Relaxed crystal structures

TaOs4 (I4/m), relaxed in r2SCAN:
{"group": "I4/m", "cell": {"a": 6.191, "c": 3.872}, "sites": [["Ta", "2a", 0, 0, 0], ["Os", "8h", 0.1887, 0.4022, 0]]}

W4Os (I4/m), relaxed in r2SCAN:
{"group": "I4/m", "cell": {"a": 7.042, "c": 3.143}, "sites": [["Os", "2a", 0, 0, 0], ["W", "8h", 0.1966, 0.3945, 0]]}

W4Ir (I4/m), relaxed in r2SCAN:
{"group": "I4/m", "cell": {"a": 6.96, "c": 3.232}, "sites": [["Ir", "2a", 0, 0, 0], ["W", "8h", 0.195, 0.3929, 0]]}

W4Tc (I4/m), relaxed in r2SCAN:
{"group": "I4/m", "cell": {"a": 7.04, "c": 3.148}, "sites": [["Tc", "2a", 0, 0, 0], ["W", "8h", 0.1991, 0.3979, 0]]}

WTc4 (I4/m), relaxed in r2SCAN:
{"group": "I4/m", "cell": {"a": 6.134, "c": 3.893}, "sites": [["W", "2a", 0, 0, 0], ["Tc", "8h", 0.1968, 0.406, 0]]}

W4Tc (I4/m), relaxed in PBE:
{"group": "I4/m", "cell": {"a": 7.073, "c": 3.164}, "sites": [["Tc", "2a", 0, 0, 0], ["W", "8h", 0.1988, 0.3974, 0]]}

W4Cr (I4/m), relaxed in r2SCAN:
{"group": "I4/m", "cell": {"a": 6.958, "c": 3.116}, "sites": [["Cr", "2a", 0, 0, 0], ["W", "8h", 0.2044, 0.4012, 0]]}

W4Al (I4/m), relaxed in PBE:
{"group": "I4/m", "cell": {"a": 7.05, "c": 3.197}, "sites": [["Al", "2a", 0, 0, 0], ["W", "8h", 0.1941, 0.3918, 0]]}
